Orthorhombic La2CrFeB8 from first principles

This crystal was derived from ScCrB4 (Cmmm; itself a constructed crystal) by replacing Sc by La, then replacing 50% of the Cr by Fe in an ordered pattern.

How was it computed?
VASP relaxed the cell in r2SCAN, with PBE PAW potentials (B, Cr, Fe, La), a 520 eV cutoff, Gaussian smearing of 0.1 eV. A copy was also relaxed with PBEsol (VASP) and the machine-learned potential PET-OMat-S.

Computing times, on virtual CPUs of a shared Intel Xeon server
Method | k-points | One run
r2SCAN (VASP) | 5×5×8 | not given
PBEsol (VASP) | 5×5×8 | not given
TPSS (VASP) | 5×5×8 | not given
TM (VASP) | 5×5×8 | not given
HSE06 (VASP) | 3×3×5 | not given
PET-OMat-S | n/a | under 1 s on 1 CPU
PBEsol+DMFT (w2dynamics) | 10×6×6 | 12 min on 8 CPUs
One run is the wall time to compute the 12-atom cell from scratch, at fixed geometry with those k-points, plus any analysis of its bands, orbitals and charges, which differs between methods. DMFT's k-points and times are for primitive cells, which can have fewer atoms, and one run covers its bands and all the iterations of its loop.

r2SCAN tends to overstate a metal's moments. The spins were started parallel, and another order may lie lower.

Where are the atoms?
The crystal is orthorhombic (Amm2). Its primitive cell in POSCAR format:
La2CrFeB8
1.0
3.7989 -4.7898 0
3.7989 4.7898 0
0 0 3.5654
B La Fe Cr
8 2 1 1
Direct
0.1559 0.1559 0.5
0.8501 0.8501 0.5
0.5861 0.4082 0.5
0.4082 0.5861 0.5
0.8696 0.5613 0.5
0.1306 0.437 0.5
0.5613 0.8696 0.5
0.437 0.1306 0.5
0.8069 0.1938 0
0.1938 0.8069 0
0.3347 0.3347 0
0.6658 0.6658 0

What does the calculation predict?
Method | Formation energy (eV/atom) | Spin moment per atom (μB) | Volume per atom (Å³) | Bulk modulus (GPa)
r2SCAN | −0.422 | 0.17 | 10.81 | n/a
PBEsol | −0.463 | 0.15 | 10.47 | n/a
PET-OMat-S | −0.420 | n/a | 10.70 | 176

It has no band gap in r2SCAN, and the states at the Fermi level are mainly Fe d and Cr d. Dynamical mean-field theory (PBEsol+DMFT in w2dynamics; U = 4.5 eV and J = 0.7 eV on Cr d; U = 6.6 eV and J = 0.82 eV on Fe d; no 4f states) describes the paramagnet at 600 K. Such results depend on U and J. The paramagnet is a bad metal, in which d electrons of Cr scatter too strongly to form quasiparticles, so it has no mass enhancement. It has unscreened d moments of up to 1.4 μB.

What is known of its stability?
At 0 K, PET-OMat-S finds no imaginary vibration in a supercell of 24 atoms.